Relaxed structures: ZrS2I2

Sheets with different numbers of (001) layers were taken from layered ZrS2I2, stacked as in the bulk. Indices refer to the conventional cell of the ordered crystal (C2/m). Each sheet stands free in vacuum, and its atoms and in-plane lattice relaxed.

ZrS2I2 (C2/m), relaxed in r2SCAN+D3(BJ)-ATM (our DFT code):
{"group": "C2/m", "cell": {"a": 7.305, "b": 12.366, "c": 7.525, "beta": 110.1}, "sites": [["I", "8j", 0.2402, 0.1997, 0.756], ["S", "4i", 0.1203, 0, 0.2824], ["S", "4i", 0.2133, 0.5, 0.8899], ["Zr", "4g", 0, 0.1364, 0]]}

A sheet of ZrS2I2 (C2/m), 1 layer, relaxed in HSE06+D3 (VASP):
10
Lattice="7.1793 0.0148 0 -3.4818 6.2785 0 0 0 17.0573" pbc="T T F"
S 3.609 6.142 6.552
I 3.344 0.747 6.792
I -0.975 3.284 6.792
S 2.786 4.742 7.786
Zr 5.726 0.869 8.529
Zr -2.028 5.424 8.529
S 0.912 1.552 9.272
I 4.673 3.009 10.265
I 0.354 5.546 10.265
S 0.089 0.151 10.505

A sheet of ZrS2I2 (C2/m), 1 layer, relaxed in rVV10 (our DFT code):
10
Lattice="7.2251 -0.0013 0 -3.5182 6.3107 0 0 0 17.0573" pbc="T T F"
S 3.622 6.164 6.51
I 3.358 0.813 6.767
I -0.925 3.329 6.767
S 2.775 4.723 7.766
Zr 5.76 0.859 8.529
Zr -2.053 5.45 8.529
S 0.932 1.586 9.291
I 4.632 2.981 10.29
I 0.349 5.497 10.29
S 0.085 0.145 10.547

A sheet of ZrS2I2 (C2/m), 1 layer, relaxed in r2SCAN+D3(BJ) (our DFT code):
10
Lattice="7.1815 0.0182 0 -3.4799 6.2821 0 0 0 17.0573" pbc="T T F"
S 3.615 6.153 6.538
I 3.342 0.786 6.785
I -0.94 3.302 6.785
S 2.782 4.736 7.778
Zr 5.724 0.875 8.529
Zr -2.022 5.426 8.529
S 0.919 1.565 9.279
I 4.642 2.998 10.272
I 0.36 5.514 10.272
S 0.087 0.148 10.519

A sheet of ZrS2I2 (C2/m), 1 layer, relaxed in r2SCAN+D3(BJ)-ATM (our DFT code):
10
Lattice="7.1838 0.019 0 -3.4804 6.2845 0 0 0 17.0573" pbc="T T F"
S 3.617 6.156 6.539
I 3.343 0.787 6.786
I -0.94 3.303 6.786
S 2.784 4.739 7.778
Zr 5.726 0.875 8.529
Zr -2.023 5.428 8.529
S 0.919 1.565 9.279
I 4.643 3 10.271
I 0.361 5.517 10.271
S 0.086 0.147 10.519

A sheet of ZrS2I2 (C2/m), 2 layers, relaxed in HSE06+D3 (VASP):
20
Lattice="7.1773 0.0109 0 -3.4843 6.2748 0 0 0 23.9973" pbc="T T F"
S 3.602 6.131 6.405
I 3.336 0.739 6.647
I -0.978 3.273 6.647
S 2.776 4.725 7.63
Zr 5.719 0.854 8.382
Zr -2.038 5.411 8.382
S 0.905 1.541 9.139
I 4.648 2.987 10.104
I 0.347 5.514 10.104
S 0.079 0.134 10.362
S 2.282 3.884 13.635
I 4.89 1.042 13.893
I -1.47 4.779 13.893
S 1.455 2.477 14.858
Zr 3.819 3.175 15.615
Zr 0.914 4.881 15.615
S 3.277 5.578 16.367
I 3.339 0.744 17.351
I -0.975 3.279 17.351
S 2.452 4.173 17.592

A sheet of ZrS2I2 (C2/m), 2 layers, relaxed in rVV10 (our DFT code):
20
Lattice="7.2231 -0.0005 0 -3.5165 6.3093 0 0 0 23.9973" pbc="T T F"
S 3.635 6.187 6.503
I 3.362 0.825 6.762
I -0.916 3.339 6.762
S 2.783 4.737 7.746
Zr 5.767 0.869 8.522
Zr -2.048 5.461 8.522
S 0.938 1.596 9.307
I 4.604 2.98 10.259
I 0.362 5.472 10.259
S 0.086 0.146 10.551
S 2.284 3.887 13.446
I 4.988 1.052 13.739
I -1.509 4.87 13.739
S 1.432 2.437 14.691
Zr 3.825 3.163 15.475
Zr 0.901 4.881 15.475
S 3.293 5.605 16.252
I 3.285 0.694 17.235
I -0.993 3.207 17.235
S 2.441 4.154 17.494

A sheet of ZrS2I2 (C2/m), 2 layers, relaxed in r2SCAN+D3(BJ) (our DFT code):
20
Lattice="7.1766 0.0161 0 -3.4794 6.2767 0 0 0 23.9973" pbc="T T F"
S 3.618 6.159 6.493
I 3.34 0.794 6.741
I -0.932 3.304 6.741
S 2.782 4.735 7.722
Zr 5.724 0.875 8.483
Zr -2.022 5.426 8.483
S 0.921 1.567 9.252
I 4.618 2.99 10.207
I 0.364 5.49 10.207
S 0.084 0.142 10.481
S 2.28 3.88 13.516
I 4.922 1.048 13.791
I -1.48 4.809 13.791
S 1.443 2.455 14.745
Zr 3.816 3.163 15.514
Zr 0.905 4.873 15.514
S 3.279 5.58 16.275
I 3.295 0.718 17.256
I -0.977 3.228 17.256
S 2.442 4.156 17.505

A sheet of ZrS2I2 (C2/m), 2 layers, relaxed in r2SCAN+D3(BJ)-ATM (our DFT code):
20
Lattice="7.1825 0.018 0 -3.4806 6.2828 0 0 0 23.9973" pbc="T T F"
S 3.614 6.151 6.468
I 3.335 0.778 6.717
I -0.943 3.292 6.717
S 2.777 4.727 7.697
Zr 5.72 0.862 8.458
Zr -2.031 5.416 8.458
S 0.911 1.551 9.226
I 4.618 2.981 10.184
I 0.356 5.485 10.184
S 0.074 0.127 10.454
S 2.292 3.901 13.543
I 4.931 1.064 13.813
I -1.471 4.825 13.813
S 1.455 2.476 14.772
Zr 3.829 3.183 15.539
Zr 0.917 4.894 15.539
S 3.291 5.601 16.3
I 3.31 0.736 17.281
I -0.968 3.249 17.281
S 2.454 4.177 17.529

A sheet of ZrS2I2 (C2/m), 4 layers, relaxed in HSE06+D3 (VASP):
40
Lattice="7.1748 0.0111 0 -3.4829 6.2728 0 0 0 37.8773" pbc="T T F"
S 3.598 6.124 6.156
I 3.331 0.734 6.397
I -0.98 3.267 6.397
S 2.772 4.719 7.381
Zr 5.714 0.849 8.132
Zr -2.04 5.404 8.132
S 0.902 1.536 8.889
I 4.642 2.98 9.853
I 0.344 5.506 9.853
S 0.076 0.129 10.112
S 2.282 3.884 13.366
I 4.889 1.035 13.628
I -1.476 4.775 13.628
S 1.452 2.471 14.579
Zr 3.812 3.167 15.346
Zr 0.911 4.871 15.346
S 3.271 5.567 16.113
I 3.316 0.729 17.064
I -0.977 3.252 17.064
S 2.441 4.154 17.326
S 0.947 1.612 20.552
I 4.365 2.515 20.814
I 0.072 5.037 20.814
S 0.117 0.199 21.765
Zr 2.477 0.895 22.531
Zr -0.424 2.6 22.531
S 1.936 3.296 23.298
I 4.864 0.992 24.25
I -1.501 4.731 24.25
S 1.106 1.883 24.511
S 3.312 5.637 27.765
I 3.044 0.261 28.024
I -1.254 2.786 28.024
S 2.486 4.231 28.988
Zr 5.428 0.362 29.745
Zr -2.326 4.918 29.745
S 0.616 1.048 30.496
I 4.368 2.499 31.48
I 0.057 5.032 31.48
S 3.482 5.926 31.721

A sheet of ZrS2I2 (C2/m), 4 layers, relaxed in rVV10 (our DFT code):
40
Lattice="7.2252 -0.0002 0 -3.5173 6.3112 0 0 0 37.8773" pbc="T T F"
S 3.638 6.191 6.559
I 3.363 0.827 6.819
I -0.915 3.34 6.819
S 2.785 4.74 7.799
Zr 5.77 0.87 8.577
Zr -2.049 5.463 8.577
S 0.938 1.596 9.366
I 4.604 2.981 10.31
I 0.363 5.473 10.31
S 0.084 0.144 10.607
S 2.304 3.922 13.464
I 5.004 1.068 13.763
I -1.503 4.89 13.763
S 1.444 2.458 14.687
Zr 3.832 3.181 15.492
Zr 0.913 4.896 15.492
S 3.302 5.619 16.298
I 3.258 0.697 17.219
I -0.977 3.186 17.219
S 2.441 4.155 17.52
S 0.962 1.637 20.357
I 4.379 2.605 20.658
I 0.144 5.094 20.658
S 0.101 0.172 21.58
Zr 2.489 0.895 22.386
Zr -0.43 2.61 22.386
S 1.959 3.334 23.19
I 4.906 0.901 24.115
I -1.601 4.724 24.115
S 1.098 1.869 24.414
S 3.318 5.648 27.27
I 3.039 0.318 27.567
I -1.201 2.81 27.567
S 2.465 4.195 28.512
Zr 5.451 0.328 29.3
Zr -2.367 4.921 29.3
S 0.618 1.052 30.078
I 4.317 2.451 31.058
I 0.04 4.964 31.058
S 3.473 5.911 31.318

A sheet of ZrS2I2 (C2/m), 4 layers, relaxed in r2SCAN+D3(BJ) (our DFT code):
40
Lattice="7.1778 0.0137 0 -3.4821 6.2766 0 0 0 37.8773" pbc="T T F"
S 3.62 6.161 6.516
I 3.342 0.798 6.766
I -0.93 3.308 6.766
S 2.783 4.736 7.743
Zr 5.727 0.876 8.506
Zr -2.023 5.429 8.506
S 0.922 1.57 9.279
I 4.616 2.99 10.224
I 0.365 5.488 10.224
S 0.084 0.143 10.505
S 2.293 3.903 13.474
I 4.937 1.055 13.758
I -1.481 4.826 13.758
S 1.448 2.464 14.682
Zr 3.816 3.17 15.471
Zr 0.911 4.876 15.471
S 3.279 5.582 16.262
I 3.272 0.713 17.183
I -0.97 3.205 17.183
S 2.434 4.143 17.469
S 0.957 1.629 20.408
I 4.361 2.567 20.695
I 0.119 5.059 20.695
S 0.112 0.191 21.615
Zr 2.48 0.896 22.406
Zr -0.425 2.602 22.406
S 1.943 3.308 23.195
I 4.872 0.946 24.119
I -1.545 4.717 24.119
S 1.098 1.869 24.403
S 3.307 5.629 27.372
I 3.027 0.284 27.653
I -1.225 2.782 27.653
S 2.469 4.202 28.598
Zr 5.414 0.343 29.371
Zr -2.336 4.896 29.371
S 0.609 1.036 30.134
I 4.321 2.464 31.111
I 0.049 4.974 31.111
S 3.467 5.901 31.362

A sheet of ZrS2I2 (C2/m), 4 layers, relaxed in r2SCAN+D3(BJ)-ATM (our DFT code):
40
Lattice="7.1819 0.0177 0 -3.4806 6.2821 0 0 0 37.8773" pbc="T T F"
S 3.605 6.135 6.342
I 3.325 0.763 6.59
I -0.952 3.276 6.59
S 2.768 4.711 7.571
Zr 5.71 0.847 8.331
Zr -2.04 5.4 8.331
S 0.903 1.536 9.099
I 4.609 2.966 10.057
I 0.347 5.469 10.057
S 0.065 0.111 10.328
S 2.287 3.893 13.409
I 4.923 1.047 13.681
I -1.482 4.81 13.681
S 1.446 2.461 14.626
Zr 3.817 3.166 15.405
Zr 0.908 4.875 15.405
S 3.279 5.581 16.183
I 3.282 0.712 17.128
I -0.975 3.213 17.128
S 2.438 4.149 17.401
S 0.959 1.632 20.476
I 4.372 2.568 20.749
I 0.115 5.069 20.749
S 0.118 0.2 21.694
Zr 2.489 0.905 22.472
Zr -0.42 2.615 22.472
S 1.951 3.32 23.251
I 4.878 0.97 24.196
I -1.527 4.734 24.196
S 1.109 1.888 24.468
S 3.331 5.669 27.549
I 3.049 0.312 27.82
I -1.212 2.815 27.82
S 2.494 4.245 28.778
Zr 5.437 0.381 29.546
Zr -2.314 4.934 29.546
S 0.628 1.07 30.307
I 4.349 2.505 31.287
I 0.071 5.018 31.287
S 3.493 5.946 31.536
